Relaxed surfaces of Si3Pt4Ni2 (I4/mmm)

Miller indices refer to the conventional cell with roughly a = 3.9 Å, c = 17.3 Å. A slab's termination, or an adsorbate's site, needn't be the most stable one. Unless it was free, the lattice is the bulk crystal's, which may come from another functional.

A (001) slab (4 Ni, 8 Pt and 6 Si atoms), relaxed in r2SCAN:
18
Lattice="5.6164 0 0 0 5.6164 0 0 0 22.3941" pbc="T T F"
Si 0 0 7.359
Pt 1.437 1.437 8.527
Pt 4.18 1.437 8.527
Pt 1.437 4.179 8.527
Pt 4.18 4.179 8.527
Si 2.808 0 9.919
Si 0 2.808 9.92
Ni 1.41 1.404 11.197
Ni 4.207 1.404 11.197
Ni 1.41 4.212 11.197
Ni 4.207 4.212 11.197
Si 0 0 12.474
Si 2.808 2.808 12.475
Pt 1.437 1.371 13.867
Pt 4.18 1.371 13.867
Pt 1.437 4.245 13.867
Pt 4.18 4.245 13.867
Si 0 2.808 15.035

A (001) slab with H added as an adsorbate (1 H, 4 Ni, 8 Pt and 6 Si atoms), relaxed in r2SCAN with the first 11 atoms held:
19
Lattice="5.6164 0 0 0 5.6164 0 0 0 22.3941" pbc="T T F"
Si 0 0 6.109
Pt 1.437 1.437 7.277
Pt 4.18 1.437 7.277
Pt 1.437 4.179 7.277
Pt 4.18 4.179 7.277
Si 2.808 0 8.669
Si 0 2.808 8.67
Ni 1.41 1.404 9.947
Ni 4.207 1.404 9.947
Ni 1.41 4.212 9.947
Ni 4.207 4.212 9.947
Si 0 0 11.25
Si 2.808 2.808 11.258
Pt 1.441 1.363 12.659
Pt 4.176 1.363 12.659
Pt 1.441 4.254 12.659
Pt 4.176 4.254 12.659
Si 0 2.808 13.866
H 0 2.809 15.355

A (001) slab with H added as an adsorbate (1 H, 4 Ni, 8 Pt and 6 Si atoms), relaxed in r2SCAN with the first 11 atoms held:
19
Lattice="5.6164 0 0 0 5.6164 0 0 0 22.3941" pbc="T T F"
Si 0 0 6.109
Pt 1.437 1.437 7.277
Pt 4.18 1.437 7.277
Pt 1.437 4.179 7.277
Pt 4.18 4.179 7.277
Si 2.808 0 8.669
Si 0 2.808 8.67
Ni 1.41 1.404 9.947
Ni 4.207 1.404 9.947
Ni 1.41 4.212 9.947
Ni 4.207 4.212 9.947
Si 0.011 0 11.212
Si 2.811 2.808 11.199
Pt 4.188 1.38 12.606
Pt 4.188 4.236 12.606
Pt 1.438 1.394 12.666
Pt 1.438 4.222 12.666
H 1.828 0 13.666
Si 5.577 2.808 13.846

A (001) slab with S added as an adsorbate (4 Ni, 8 Pt, 1 S and 6 Si atoms), relaxed in r2SCAN with the first 11 atoms held:
19
Lattice="5.6164 0 0 0 5.6164 0 0 0 22.3941" pbc="T T F"
Si 0 0 6.109
Pt 1.437 1.437 7.277
Pt 4.18 1.437 7.277
Pt 1.437 4.179 7.277
Pt 4.18 4.179 7.277
Si 2.808 0 8.669
Si 0 2.808 8.67
Ni 1.41 1.404 9.947
Ni 4.207 1.404 9.947
Ni 1.41 4.212 9.947
Ni 4.207 4.212 9.947
Si 2.811 2.813 11.206
Si 5.611 5.616 11.206
Pt 1.445 1.368 12.612
Pt 4.182 1.369 12.599
Pt 4.184 4.243 12.614
Pt 1.443 4.251 12.599
Si 0.058 2.752 13.834
S 4.555 3.956 15.083

A (001) slab with S added as an adsorbate (4 Ni, 8 Pt, 1 S and 6 Si atoms), relaxed in r2SCAN with the first 11 atoms held:
19
Lattice="5.6164 0 0 0 5.6164 0 0 0 22.3941" pbc="T T F"
Si 0 0 6.109
Pt 1.437 1.437 7.277
Pt 4.18 1.437 7.277
Pt 1.437 4.179 7.277
Pt 4.18 4.179 7.277
Si 2.808 0 8.669
Si 0 2.808 8.67
Ni 1.41 1.404 9.947
Ni 4.207 1.404 9.947
Ni 1.41 4.212 9.947
Ni 4.207 4.212 9.947
Si 0 0 11.163
Si 2.808 2.808 11.16
Pt 1.43 1.376 12.637
Pt 4.184 1.376 12.636
Pt 1.431 4.24 12.637
Pt 4.184 4.24 12.636
Si 5.615 2.808 13.886
S 2.807 0 14.168

A (001) slab with S added as an adsorbate (4 Ni, 8 Pt, 1 S and 6 Si atoms), relaxed in r2SCAN with the first 11 atoms held:
19
Lattice="5.6164 0 0 0 5.6164 0 0 0 22.3941" pbc="T T F"
Si 0 0 6.109
Pt 1.437 1.437 7.277
Pt 4.18 1.437 7.277
Pt 1.437 4.179 7.277
Pt 4.18 4.179 7.277
Si 2.808 0 8.669
Si 0 2.808 8.67
Ni 1.41 1.404 9.947
Ni 4.207 1.404 9.947
Ni 1.41 4.212 9.947
Ni 4.207 4.212 9.947
Si 2.808 2.833 11.213
Si 0 5.607 11.183
Pt 1.461 1.343 12.589
Pt 4.156 1.343 12.589
Pt 1.407 4.217 12.608
Pt 4.209 4.217 12.608
Si 0 2.594 13.84
S 0 4.43 14.825
